Relaxed structures: Cmcm ZrSi2(010) on Pm-3n V3Ge(100)

8 cells of ZrSi2(010) on 5 of V3Ge(100), with [10-1] along [012]; the film is strained by +2.1% and +1.6% in the plane and −1.1% along its normal. The learned potential PET-MAD placed the film on the substrate, for up to three pairs of terminations. DFT then relaxed up to 6 Å on each side of the interface, with the rest of the substrate held and the rest of the film rigid, and the same atoms of each slab alone.

The interface (25 Ge, 64 Si, 75 V and 32 Zr atoms), relaxed in r2SCAN+rVV10:
196
Lattice="4.7298 9.4596 0 -9.4596 4.7298 0 0 0 38.4" pbc="T T F"
Ge -2.37 2.366 7.161
V -8.427 4.729 7.23
V -5.766 4.729 7.229
V -3.697 4.729 7.23
V -1.036 4.729 7.229
V 1.033 4.729 7.23
Ge -7.1 7.096 7.161
Ge -2.37 7.096 7.161
Ge 2.359 7.096 7.161
V -5.766 9.459 7.229
V -3.697 9.459 7.23
V -1.036 9.459 7.229
V 1.033 9.459 7.23
V 3.694 9.459 7.229
Ge -2.37 11.826 7.161
V -4.733 2.366 8.199
V -0.003 2.366 8.199
V -4.733 7.096 8.199
V -0.003 7.096 8.199
V -4.733 11.826 8.199
V -7.097 3.553 9.493
V -2.367 3.553 9.493
V -7.099 5.908 9.493
V -2.369 5.908 9.493
V 2.361 5.908 9.493
V -7.097 8.282 9.493
V -2.367 8.282 9.493
V 2.363 8.282 9.493
V -2.369 10.638 9.493
V 2.361 10.638 9.493
Ge -4.732 4.73 9.562
Ge -0.003 4.73 9.562
Ge -4.732 9.459 9.562
Ge -0.003 9.459 9.562
Ge 4.727 9.459 9.562
V -4.729 2.365 10.648
V 0 2.365 10.648
V -4.729 7.095 10.648
V 0 7.095 10.648
V -4.729 11.825 10.648
Ge -2.365 2.365 11.845
V -8.277 4.73 11.845
V -5.912 4.73 11.845
V -3.547 4.73 11.845
V -1.182 4.73 11.845
V 1.182 4.73 11.845
Ge -7.095 7.095 11.845
Ge -2.365 7.095 11.845
Ge 2.365 7.095 11.845
V -5.912 9.46 11.845
V -3.547 9.46 11.845
V -1.182 9.46 11.845
V 1.182 9.46 11.845
V 3.547 9.46 11.845
Ge -2.365 11.825 11.845
V -4.733 2.374 13.05
V 0 2.352 13.035
V -4.729 7.082 13.036
V 0 7.101 13.028
V -4.725 11.824 13.045
V -2.365 3.559 14.182
Ge -0.015 4.731 14.205
V -7.107 5.86 14.159
V -2.381 5.913 14.183
V 2.348 5.902 14.177
V -7.097 8.275 14.158
V -2.351 8.295 14.178
V 2.381 8.295 14.175
Ge -4.743 9.454 14.204
Ge 0.011 9.472 14.215
V 2.354 10.64 14.187
V -2.376 10.662 14.194
Ge -4.734 14.17 14.236
Ge -4.731 4.722 14.252
V -2.353 12.956 14.254
V -0.003 2.353 15.438
V -0.011 7.108 15.447
V -4.741 2.37 15.52
V -4.711 7.085 15.456
V -4.736 11.791 15.512
Ge -7.058 7.057 16.327
Ge -2.37 2.386 16.392
Ge -2.35 7.111 16.407
Ge 2.334 7.113 16.373
V 1.161 4.78 16.527
V -3.563 9.448 16.515
V -1.171 9.439 16.534
V -8.267 4.678 16.596
V -1.188 4.749 16.614
V -3.542 4.77 16.631
V 3.529 9.425 16.622
V -5.946 9.473 16.581
V 1.177 9.507 16.645
Ge -2.371 11.734 16.563
V -5.91 4.664 16.659
V 0.018 2.371 17.794
V -4.656 7.005 17.926
V -0.048 7.226 17.913
V -5.005 11.761 18.036
V -4.584 2.379 18.064
Si -7.475 8.29 18.492
Si -2.323 3.656 18.634
Si -7.084 5.809 18.605
Si -2.31 8.57 18.601
Si 2.304 5.91 18.67
Si 2.187 8.267 18.713
Si 2.299 10.639 18.71
Si -2.353 6.129 18.82
Si -4.511 9.48 18.771
Si -0.03 4.986 18.879
Si -0.202 9.572 18.918
Si -2.203 12.857 18.883
Si -4.549 13.99 18.878
Si -4.671 4.681 19.001
Si -5.799 7.692 19.913
Si -0.459 1.773 19.992
Zr -0.437 7.477 20.904
Zr -1.541 11.032 21.023
Zr -2.761 2.749 21.196
Zr 0.896 3.9 21.156
Zr -3.92 6.251 21.213
Zr 3.239 8.787 21.18
Zr -7.481 5.166 21.269
Zr -5.149 9.941 21.336
Si -5.137 3.927 21.863
Si -1.525 5.112 21.873
Si 1.953 6.376 21.869
Si -2.742 8.681 21.877
Si 0.782 9.836 21.883
Si -3.889 12.24 21.865
Si -6.269 7.487 22.125
Si -0.352 1.598 22.203
Si -0.961 3.357 23.484
Si -5.691 5.722 23.484
Si -2.144 6.904 23.484
Si 1.404 8.087 23.484
Si -6.873 9.269 23.484
Si -3.326 10.452 23.484
Si 0.221 11.634 23.484
Si -4.509 13.999 23.484
Zr -3.327 4.54 24.259
Zr 0.22 5.722 24.259
Zr -8.057 6.904 24.259
Zr -4.51 8.087 24.259
Zr -0.963 9.269 24.259
Zr 2.585 10.452 24.259
Zr -5.692 11.634 24.259
Zr -2.145 12.817 24.259
Si -0.371 1.583 26.382
Si -2.739 2.765 26.376
Si -5.101 3.947 26.382
Si 0.808 3.947 26.376
Si -7.469 5.13 26.376
Si -1.554 5.13 26.382
Si -3.921 6.312 26.376
Si 1.994 6.312 26.382
Si -6.283 7.495 26.382
Si -0.374 7.495 26.376
Si -2.736 8.677 26.382
Si 3.173 8.677 26.376
Si -5.104 9.859 26.376
Si 0.811 9.86 26.382
Si -1.556 11.042 26.376
Si -3.919 12.225 26.382
Zr -0.964 3.358 28.476
Zr -5.694 5.723 28.476
Zr -2.146 6.905 28.476
Zr 1.401 8.088 28.476
Zr -6.876 9.27 28.476
Zr -3.329 10.453 28.476
Zr 0.219 11.635 28.476
Zr -4.511 14 28.476
Si -3.328 4.539 29.352
Si 0.22 5.722 29.352
Si -8.057 6.904 29.352
Si -4.51 8.087 29.352
Si -0.963 9.269 29.352
Si 2.585 10.451 29.352
Si -5.693 11.634 29.352
Si -2.145 12.816 29.352
Si -2.741 2.768 31.042
Si 0.806 3.95 31.042
Si -7.471 5.132 31.042
Si -3.924 6.315 31.042
Si -0.377 7.497 31.042
Si 3.171 8.68 31.042
Si -5.106 9.862 31.042
Si -1.559 11.045 31.042
Zr -0.377 1.585 31.353
Zr -5.107 3.949 31.353
Zr -1.559 5.132 31.353
Zr 1.988 6.314 31.353
Zr -6.289 7.497 31.353
Zr -2.742 8.679 31.353
Zr 0.806 9.862 31.353
Zr -3.924 12.226 31.353

The strained slab of Cmcm ZrSi2(010) alone (64 Si and 32 Zr atoms), relaxed in r2SCAN+rVV10:
96
Lattice="4.7298 9.4596 0 -9.4596 4.7298 0 0 0 26.88" pbc="T T F"
Si -7.4 5.261 6.605
Si -2.946 2.563 6.995
Si -2.086 12.634 7.651
Si -2.335 7.334 7.817
Si 1.192 8.171 7.846
Si -0.909 3.229 7.851
Si -9.396 4.717 7.89
Si -5.532 5.883 7.887
Si -8.203 7.042 8.041
Si -4.572 7.99 8.038
Si 2.532 10.074 7.976
Si -0.919 9.148 8.097
Si -4.604 3.7 8.361
Si -4.151 11.88 8.52
Si -1.473 5.338 8.598
Si 1.987 6.153 8.643
Zr -7.513 5.086 9.998
Zr -2.703 2.744 10.097
Zr 0.768 3.963 10.116
Zr -5.167 9.864 10.084
Zr -1.596 11.046 10.054
Zr -3.932 6.247 10.188
Zr -0.384 7.453 10.227
Zr 3.125 8.641 10.199
Si -0.374 1.555 10.822
Si -6.327 7.472 10.8
Si -2.784 8.669 10.782
Si 0.767 9.864 10.799
Si -5.127 3.909 10.888
Si -1.581 5.105 10.994
Si 1.974 6.3 11.017
Si -3.951 12.202 10.958
Si -0.997 3.347 12.409
Si -5.727 5.712 12.409
Si -2.18 6.894 12.409
Si 1.368 8.076 12.409
Si -6.91 9.259 12.409
Si -3.362 10.441 12.409
Si 0.185 11.624 12.409
Si -4.545 13.989 12.409
Zr -3.363 4.529 13.185
Zr 0.184 5.712 13.185
Zr -8.093 6.894 13.185
Zr -4.546 8.076 13.185
Zr -0.999 9.259 13.185
Zr 2.549 10.441 13.185
Zr -5.728 11.624 13.185
Zr -2.181 12.806 13.185
Si -0.407 1.572 15.307
Si -2.775 2.754 15.302
Si -5.137 3.937 15.307
Si 0.772 3.937 15.302
Si -7.505 5.119 15.302
Si -1.59 5.12 15.307
Si -3.957 6.302 15.302
Si 1.958 6.302 15.307
Si -6.319 7.485 15.307
Si -0.41 7.484 15.302
Si -2.772 8.667 15.307
Si 3.137 8.667 15.302
Si -5.14 9.849 15.302
Si 0.775 9.849 15.307
Si -1.592 11.032 15.302
Si -3.955 12.214 15.307
Zr -1 3.348 17.401
Zr -5.73 5.713 17.401
Zr -2.182 6.895 17.401
Zr 1.365 8.078 17.401
Zr -6.912 9.26 17.401
Zr -3.365 10.443 17.401
Zr 0.183 11.625 17.401
Zr -4.547 13.99 17.401
Si -3.364 4.529 18.277
Si 0.184 5.711 18.277
Si -8.094 6.894 18.277
Si -4.546 8.076 18.277
Si -0.999 9.259 18.277
Si 2.549 10.441 18.277
Si -5.729 11.624 18.277
Si -2.181 12.806 18.277
Si -2.777 2.757 19.968
Si 0.77 3.94 19.968
Si -7.507 5.122 19.968
Si -3.96 6.304 19.968
Si -0.413 7.487 19.968
Si 3.135 8.669 19.968
Si -5.142 9.852 19.968
Si -1.595 11.034 19.968
Zr -0.413 1.574 20.279
Zr -5.143 3.939 20.279
Zr -1.595 5.122 20.279
Zr 1.952 6.304 20.279
Zr -6.325 7.486 20.279
Zr -2.778 8.669 20.279
Zr 0.77 9.851 20.279
Zr -3.96 12.216 20.279

The interface (25 Ge, 64 Si, 75 V and 32 Zr atoms), relaxed in r2SCAN+rVV10:
196
Lattice="4.7298 9.4596 0 -9.4596 4.7298 0 0 0 38.4" pbc="T T F"
Ge -2.37 2.366 6.821
Ge -7.1 7.096 6.821
Ge -2.37 7.096 6.821
Ge 2.359 7.096 6.821
Ge -2.37 11.826 6.821
V -8.427 4.729 6.889
V -5.766 4.729 6.889
V -3.697 4.729 6.889
V -1.036 4.729 6.889
V 1.033 4.729 6.889
V -5.766 9.459 6.889
V -3.697 9.459 6.889
V -1.036 9.459 6.889
V 1.033 9.459 6.889
V 3.694 9.459 6.889
V -4.733 2.366 7.858
V -0.003 2.366 7.858
V -4.733 7.096 7.858
V -0.003 7.096 7.858
V -4.733 11.826 7.858
V -7.097 3.553 9.153
V -2.367 3.553 9.153
Ge -4.732 4.73 9.221
Ge -0.003 4.73 9.221
V -7.099 5.908 9.153
V -2.369 5.908 9.153
V 2.361 5.908 9.153
V -7.097 8.282 9.153
V -2.367 8.282 9.153
V 2.363 8.282 9.153
Ge -4.732 9.459 9.221
Ge -0.003 9.459 9.221
Ge 4.727 9.459 9.221
V -2.369 10.638 9.153
V 2.361 10.638 9.153
V -4.729 2.365 10.307
V 0 2.365 10.307
V -4.729 7.095 10.307
V 0 7.095 10.307
V -4.729 11.825 10.307
Ge -2.365 2.365 11.505
V -8.277 4.73 11.505
V -5.912 4.73 11.505
V -3.547 4.73 11.505
V -1.182 4.73 11.505
V 1.182 4.73 11.505
Ge -7.095 7.095 11.505
Ge -2.365 7.095 11.505
Ge 2.365 7.095 11.505
V -5.912 9.46 11.505
V -3.547 9.46 11.505
V -1.182 9.46 11.505
V 1.182 9.46 11.505
V 3.547 9.46 11.505
Ge -2.365 11.825 11.505
V -4.726 2.363 12.68
V -0.005 2.368 12.68
V -4.729 7.08 12.673
V 0 7.096 12.719
V -4.731 11.84 12.673
V -7.088 3.55 13.839
V -7.102 5.911 13.839
V -7.084 8.308 13.796
Ge -4.729 9.46 13.816
V -2.374 10.613 13.797
V -2.358 1.203 13.884
V -2.372 3.529 13.883
Ge -9.448 4.739 13.871
Ge -4.743 4.722 13.869
Ge -0.031 4.713 13.895
V -2.396 5.92 13.874
V 2.357 5.941 13.872
V -2.356 8.249 13.873
V 2.396 8.27 13.875
Ge 0.031 9.478 13.896
V -4.733 2.379 15.131
V 0.004 2.353 15.13
V -4.728 7.089 15.084
V 0.001 7.095 15.067
V -4.731 11.83 15.086
V 1.258 4.796 16.147
Ge -7.078 7.185 16.066
V -1.26 9.395 16.148
Ge -2.381 11.737 16.068
Ge -2.364 2.366 16.18
V -8.286 4.682 16.247
V -3.615 4.716 16.228
V -5.902 4.782 16.247
V -3.668 9.43 16.182
V -5.793 9.492 16.177
V 3.616 9.475 16.233
Ge -2.406 7.041 16.265
Ge 2.407 7.15 16.266
V -1.132 4.714 16.521
V 1.134 9.479 16.517
V -0.001 7.101 17.235
V 0.073 2.3 17.379
V -4.802 2.435 17.379
V -4.788 7.209 17.432
V -4.671 11.717 17.434
Si -7.263 6.105 18.256
Si -2.194 12.823 18.256
Si -2.898 3.908 18.45
Si 0.516 5.064 18.494
Si -0.511 9.141 18.493
Si 2.899 10.293 18.452
Zr -1.757 6.413 19.459
Zr 1.76 7.79 19.458
Zr -6.578 8.814 19.485
Zr -2.877 10.121 19.486
Zr -5.2 5.171 19.57
Si -4.113 7.683 19.647
Zr -4.257 13.76 19.569
Si -5.343 11.25 19.651
Zr -0.672 2.998 19.769
Zr 0.674 11.206 19.77
Si 0.002 7.102 21.634
Si 0.024 1.2 21.743
Si -4.75 3.544 21.744
Si 1.216 3.537 21.692
Si -7.093 4.737 21.677
Si -1.185 4.779 21.735
Si -3.513 5.911 21.684
Si 2.356 5.91 21.66
Si -5.91 7.066 21.667
Si -2.352 8.295 21.66
Si 3.517 8.293 21.684
Si 1.189 9.424 21.735
Si -4.727 9.467 21.667
Si -1.212 10.667 21.693
Si -3.546 11.869 21.668
Si -2.363 2.372 21.8
Zr -2.954 4.146 23.854
Zr 0.593 5.328 23.854
Zr -7.684 6.511 23.854
Zr -4.137 7.693 23.854
Zr -0.59 8.876 23.854
Zr 2.958 10.058 23.854
Zr -5.319 11.241 23.854
Zr -1.772 12.423 23.854
Si -0.589 2.963 24.628
Si -5.318 5.327 24.628
Si -1.771 6.51 24.628
Si 1.776 7.692 24.628
Si -6.501 8.875 24.628
Si -2.954 10.057 24.628
Si 0.594 11.24 24.628
Si -4.136 13.605 24.628
Si 0.004 1.19 26.161
Si -4.725 3.555 26.161
Si -1.178 4.737 26.161
Si 2.369 5.92 26.161
Si -5.908 7.102 26.161
Si -2.36 8.285 26.161
Si 1.187 9.467 26.161
Si -3.543 11.832 26.161
Zr -2.362 2.373 26.936
Zr 1.186 3.555 26.936
Zr -7.091 4.737 26.936
Zr -3.544 5.92 26.936
Zr 0.003 7.102 26.936
Zr 3.551 8.285 26.936
Zr -4.726 9.467 26.936
Zr -1.179 10.65 26.936
Si -0.587 2.968 29.084
Si -2.953 4.146 29.077
Si -5.317 5.333 29.084
Si 0.595 5.329 29.077
Si -7.682 6.511 29.077
Si -1.769 6.515 29.084
Si -4.135 7.694 29.077
Si 1.778 7.698 29.084
Si -6.499 8.88 29.084
Si -0.588 8.876 29.077
Si -2.952 10.062 29.084
Si 2.96 10.059 29.077
Si -5.317 11.241 29.077
Si 0.596 11.245 29.084
Si -1.77 12.424 29.077
Si -4.134 13.61 29.084
Zr 0.001 1.189 31.187
Zr -4.729 3.554 31.187
Zr -1.181 4.736 31.187
Zr 2.366 5.919 31.187
Zr -5.911 7.101 31.187
Zr -2.364 8.284 31.187
Zr 1.184 9.466 31.187
Zr -3.546 11.831 31.187
Si -2.364 2.37 31.684
Si 1.183 3.553 31.684
Si -7.094 4.735 31.684
Si -3.547 5.918 31.684
Si 0.001 7.1 31.684
Si 3.548 8.283 31.684
Si -4.729 9.465 31.684
Si -1.182 10.647 31.684

The strained slab of Cmcm ZrSi2(010) alone (64 Si and 32 Zr atoms), relaxed in r2SCAN+rVV10:
96
Lattice="4.7298 9.4596 0 -9.4596 4.7298 0 0 0 25.92" pbc="T T F"
Si -2.95 4.148 6.748
Si 0.597 5.331 6.731
Si -7.681 6.513 6.733
Si -0.586 8.878 6.729
Si -5.315 11.243 6.749
Si -1.768 12.425 6.736
Si -4.133 7.695 6.754
Si 2.962 10.06 6.757
Zr -0.587 2.966 7.226
Zr -5.314 5.331 7.226
Zr -1.77 6.513 7.226
Zr 1.781 7.696 7.226
Zr -6.496 8.879 7.226
Zr -2.952 10.059 7.226
Zr 0.599 11.243 7.226
Zr -4.135 13.608 7.227
Si 0.006 1.194 9.334
Si -2.358 2.376 9.335
Si -4.724 3.559 9.334
Si 1.189 3.558 9.333
Si -7.088 4.74 9.333
Si -1.176 4.742 9.334
Si -3.541 5.923 9.335
Si 2.371 5.924 9.334
Si -5.906 7.106 9.334
Si 0.006 7.105 9.333
Si -2.359 8.289 9.334
Si 3.554 8.288 9.335
Si -4.723 9.47 9.335
Si 1.189 9.471 9.334
Si -1.176 10.653 9.333
Si -3.541 11.836 9.334
Zr -2.95 4.149 11.47
Zr 0.597 5.331 11.47
Zr -7.68 6.513 11.47
Zr -4.133 7.696 11.47
Zr -0.585 8.878 11.47
Zr 2.962 10.061 11.47
Zr -5.315 11.243 11.47
Zr -1.768 12.426 11.47
Si -0.584 2.965 12.245
Si -5.314 5.33 12.245
Si -1.767 6.513 12.245
Si 1.781 7.695 12.245
Si -6.497 8.877 12.245
Si -2.949 10.06 12.245
Si 0.598 11.242 12.245
Si -4.132 13.607 12.245
Si 0.009 1.193 13.777
Si -4.721 3.558 13.777
Si -1.174 4.74 13.777
Si 2.374 5.922 13.777
Si -5.904 7.105 13.777
Si -2.356 8.287 13.777
Si 1.191 9.47 13.777
Si -3.539 11.835 13.777
Zr -2.357 2.375 14.553
Zr 1.19 3.558 14.553
Zr -7.087 4.74 14.553
Zr -3.54 5.923 14.553
Zr 0.008 7.105 14.553
Zr 3.555 8.287 14.553
Zr -4.722 9.47 14.553
Zr -1.175 10.652 14.553
Si -0.583 2.97 16.7
Si -2.948 4.149 16.694
Si -5.312 5.335 16.7
Si 0.599 5.332 16.694
Si -7.678 6.514 16.694
Si -1.765 6.518 16.7
Si -4.131 7.696 16.694
Si 1.782 7.7 16.7
Si -6.495 8.883 16.7
Si -0.583 8.879 16.694
Si -2.948 10.065 16.7
Si 2.964 10.061 16.694
Si -5.313 11.244 16.694
Si 0.6 11.248 16.7
Si -1.766 12.426 16.694
Si -4.13 13.613 16.7
Zr 0.005 1.192 18.803
Zr -4.724 3.557 18.803
Zr -1.177 4.739 18.803
Zr 2.37 5.921 18.803
Zr -5.907 7.104 18.803
Zr -2.36 8.286 18.803
Zr 1.188 9.469 18.803
Zr -3.542 11.834 18.803
Si -2.36 2.373 19.3
Si 1.187 3.555 19.3
Si -7.09 4.738 19.3
Si -3.542 5.92 19.3
Si 0.005 7.103 19.3
Si 3.552 8.285 19.3
Si -4.725 9.468 19.3
Si -1.177 10.65 19.3

The interface (25 Ge, 64 Si, 75 V and 32 Zr atoms), relaxed in r2SCAN+rVV10:
196
Lattice="4.7298 9.4596 0 -9.4596 4.7298 0 0 0 38.4" pbc="T T F"
V -0.006 2.364 6.887
V -4.736 7.093 6.887
V -0.006 7.093 6.887
V -4.736 11.823 6.887
V -0.006 11.823 6.887
Ge -4.733 4.729 7.829
Ge -0.003 4.729 7.829
Ge -4.733 9.459 7.829
Ge -0.003 9.459 7.829
Ge 4.727 9.459 7.829
V -2.367 1.23 8.046
V -2.367 3.496 8.034
V -7.097 5.96 8.046
V -2.367 5.96 8.046
V 2.363 5.96 8.046
V -7.096 8.226 8.034
V -2.367 8.226 8.034
V 2.363 8.226 8.034
V -2.367 10.689 8.046
V -2.367 12.956 8.034
V -4.728 2.365 9.012
V 0.002 2.365 9.012
V -4.728 7.095 9.012
V 0.002 7.095 9.012
V -4.728 11.825 9.012
V -8.271 4.731 10.291
V -5.914 4.732 10.291
V -3.541 4.731 10.291
V -1.185 4.732 10.291
V 1.189 4.731 10.291
V -5.914 9.462 10.291
V -3.541 9.461 10.291
V -1.185 9.462 10.291
V 1.189 9.461 10.291
V 3.545 9.462 10.291
Ge -2.363 2.367 10.365
Ge -7.092 7.097 10.365
Ge -2.363 7.097 10.365
Ge 2.367 7.097 10.365
Ge -2.363 11.827 10.365
V -4.727 2.365 11.49
V 0.003 2.365 11.49
V -4.727 7.095 11.49
V 0.003 7.095 11.49
V -4.727 11.825 11.49
Ge 0.002 0.001 12.606
V -7.08 3.561 12.649
Ge -4.729 9.457 12.641
Ge 0.01 9.46 12.633
V 2.357 10.639 12.641
V -2.352 3.577 12.658
Ge -4.724 4.736 12.653
Ge 0.005 4.743 12.653
V -7.093 5.913 12.66
V -2.37 5.918 12.703
V 2.362 5.906 12.683
V -7.085 8.291 12.692
V -2.346 8.279 12.673
V 2.375 8.277 12.67
V -2.367 10.627 12.653
V -4.733 2.377 13.849
V 0.011 2.384 13.829
V -4.731 11.818 13.833
V -4.719 7.099 13.911
V 0.014 7.096 13.907
Ge -2.38 2.369 14.948
V -8.269 4.738 14.909
V 3.559 9.472 14.914
V -3.562 4.726 15.04
V -1.176 4.743 15.009
V -5.933 4.764 14.989
V 1.191 4.75 15.019
Ge 2.386 7.096 15.042
V -3.505 9.433 14.954
V -5.88 9.472 15.03
V -1.171 9.461 14.969
V 1.2 9.453 14.96
Ge -2.354 11.829 14.959
Ge -7.091 7.135 15.053
Ge -2.352 7.077 15.104
V -0.017 2.398 16.254
V -4.745 7.067 16.3
V -4.693 11.774 16.328
V -4.722 2.409 16.391
V 0.038 7.147 16.367
Ge -4.745 14.148 17.114
V -2.229 1.205 17.248
Ge 0.007 4.802 17.226
Ge -4.577 9.379 17.191
Ge 0.059 9.557 17.163
V -2.374 3.521 17.265
Ge -4.862 4.731 17.256
V -7.275 5.925 17.322
V 2.347 8.357 17.324
V -2.288 10.67 17.262
V -2.486 12.995 17.267
V 2.622 5.963 17.438
V -2.211 8.288 17.408
V -7.194 8.262 17.619
V -2.475 5.909 17.676
Si -0.194 2.582 18.736
Si -4.198 11.432 18.973
Si -1.003 12.154 19.111
Si -3.283 2.096 19.293
Si -0.792 6.743 19.273
Si -7.823 4.401 19.446
Si -3.451 7.692 19.42
Si 0.573 8.781 19.416
Si 3.542 9.859 19.427
Si 1.428 5.278 19.509
Si -4.365 5.472 19.513
Si -6.451 6.663 19.495
Si 2.743 7.389 19.519
Si -5.661 9.107 19.485
Si -2.004 9.835 19.494
Si -2.008 4.144 19.556
Zr -0.193 10.644 21.436
Zr -4.914 13.015 21.444
Zr -1.378 2.36 21.502
Zr -6.083 4.751 21.543
Zr -2.546 5.939 21.529
Zr -3.792 9.478 21.515
Zr 0.925 7.073 21.561
Zr -7.293 8.302 21.567
Si -3.745 3.547 22.276
Si -0.219 4.718 22.292
Si -8.48 5.921 22.257
Si -4.929 7.114 22.303
Si -1.398 8.306 22.267
Si 2.156 9.461 22.264
Si -6.122 10.671 22.271
Si -2.554 11.835 22.256
Si -3.166 1.788 23.824
Si 0.381 2.97 23.824
Si -7.896 4.152 23.824
Si -4.349 5.335 23.824
Si -0.801 6.517 23.824
Si 2.746 7.7 23.824
Si -5.531 8.882 23.824
Si -1.984 10.065 23.824
Zr -0.802 0.605 24.599
Zr -5.532 2.97 24.599
Zr -1.985 4.152 24.599
Zr 1.563 5.335 24.599
Zr -6.715 6.517 24.599
Zr -3.167 7.7 24.599
Zr 0.38 8.882 24.599
Zr -4.35 11.247 24.599
Si -1.396 2.378 26.716
Si -3.759 3.56 26.722
Si -6.126 4.742 26.716
Si -0.211 4.743 26.722
Si -8.488 5.925 26.722
Si -2.579 5.925 26.716
Si -4.941 7.108 26.722
Si 0.968 7.107 26.716
Si -7.309 8.29 26.716
Si -1.394 8.29 26.722
Si -3.761 9.472 26.716
Si 2.154 9.473 26.722
Si -6.123 10.655 26.722
Si -0.214 10.655 26.716
Si -2.576 11.838 26.722
Si -4.944 13.02 26.716
Zr -3.169 1.789 28.816
Zr 0.379 2.971 28.816
Zr -7.898 4.154 28.816
Zr -4.351 5.336 28.816
Zr -0.804 6.519 28.816
Zr 2.744 7.701 28.816
Zr -5.534 8.883 28.816
Zr -1.986 10.066 28.816
Si -0.803 0.605 29.692
Si -5.533 2.97 29.692
Si -1.985 4.152 29.692
Si 1.562 5.335 29.692
Si -6.715 6.517 29.692
Si -3.168 7.7 29.692
Si 0.38 8.882 29.692
Si -4.35 11.247 29.692
Si -1.399 2.381 31.382
Si -6.129 4.745 31.382
Si -2.581 5.928 31.382
Si 0.966 7.11 31.382
Si -7.311 8.293 31.382
Si -3.764 9.475 31.382
Si -0.216 10.658 31.382
Si -4.946 13.023 31.382
Zr -3.764 3.562 31.693
Zr -0.217 4.745 31.693
Zr -8.494 5.927 31.693
Zr -4.947 7.11 31.693
Zr -1.399 8.292 31.693
Zr 2.148 9.475 31.693
Zr -6.129 10.657 31.693
Zr -2.582 11.839 31.693

The slab of Pm-3n V3Ge(100) alone (25 Ge and 75 V atoms), relaxed in r2SCAN+rVV10:
100
Lattice="4.7298 9.4596 0 -9.4596 4.7298 0 0 0 24" pbc="T T F"
V -0.006 2.364 6.767
V -4.736 7.093 6.767
V -0.006 7.093 6.767
V -4.736 11.823 6.767
V -0.006 11.823 6.767
Ge -4.733 4.729 7.708
Ge -0.003 4.729 7.708
Ge -4.733 9.459 7.708
Ge -0.003 9.459 7.708
Ge 4.727 9.459 7.708
V -2.367 1.23 7.926
V -2.367 3.496 7.913
V -7.097 5.96 7.926
V -2.367 5.96 7.926
V 2.363 5.96 7.926
V -7.096 8.226 7.913
V -2.367 8.226 7.913
V 2.363 8.226 7.913
V -2.367 10.689 7.926
V -2.367 12.956 7.913
V -4.728 2.365 8.891
V 0.002 2.365 8.891
V -4.728 7.095 8.891
V 0.002 7.095 8.891
V -4.728 11.825 8.891
Ge -2.363 2.367 10.244
V -8.271 4.731 10.17
V -5.914 4.732 10.17
V -3.541 4.731 10.17
V -1.185 4.732 10.17
V 1.189 4.731 10.17
Ge -7.092 7.097 10.244
Ge -2.363 7.097 10.244
Ge 2.367 7.097 10.244
V -5.914 9.462 10.17
V -3.541 9.461 10.17
V -1.185 9.462 10.17
V 1.189 9.461 10.17
V 3.545 9.462 10.17
Ge -2.363 11.827 10.244
V -4.727 2.365 11.369
V 0.003 2.365 11.369
V -4.727 7.095 11.369
V 0.003 7.095 11.369
V -4.727 11.825 11.369
V -7.081 3.552 12.54
V -2.353 3.553 12.536
Ge -9.457 4.731 12.539
Ge -4.727 4.73 12.543
Ge 0.003 4.731 12.541
V -7.101 5.912 12.539
V -2.373 5.907 12.54
V 2.359 5.909 12.537
V -7.081 8.285 12.539
V -2.354 8.28 12.538
V 2.374 8.285 12.536
Ge -4.728 9.462 12.544
Ge 0.003 9.461 12.539
V -2.373 10.64 12.541
V 2.361 10.637 12.537
V 0.012 2.365 13.719
V -4.727 7.096 13.723
V -0.006 7.098 13.719
V -4.718 11.832 13.724
V -0.006 11.82 13.724
Ge -2.361 2.367 14.809
Ge -7.084 7.086 14.83
Ge -2.369 7.107 14.83
Ge 2.367 7.096 14.81
Ge -2.362 11.827 14.837
V -8.288 4.728 14.907
V -5.895 4.734 14.912
V -3.541 4.722 14.909
V -1.172 4.744 14.91
V 1.178 4.72 14.909
V -5.912 9.471 14.91
V -3.558 9.459 14.912
V -1.166 9.465 14.907
V 1.176 9.453 14.911
V 3.559 9.47 14.91
V 0.04 2.364 16.235
V -4.727 7.097 16.238
V -0.031 7.098 16.235
V -4.698 11.822 16.237
V -0.028 11.83 16.237
V -2.353 1.333 17.125
V -7.08 3.611 17.06
V -2.351 5.912 17.066
V -7.084 5.951 17.127
V 2.359 8.135 17.122
V -2.37 8.237 17.129
V -7.102 8.284 17.064
V -2.373 10.582 17.058
V -2.364 3.364 17.161
V 2.371 6.096 17.16
Ge -4.706 4.737 17.313
Ge 0.003 4.731 17.299
Ge -4.746 9.456 17.314
Ge 0.014 9.462 17.297
Ge 4.721 9.46 17.296
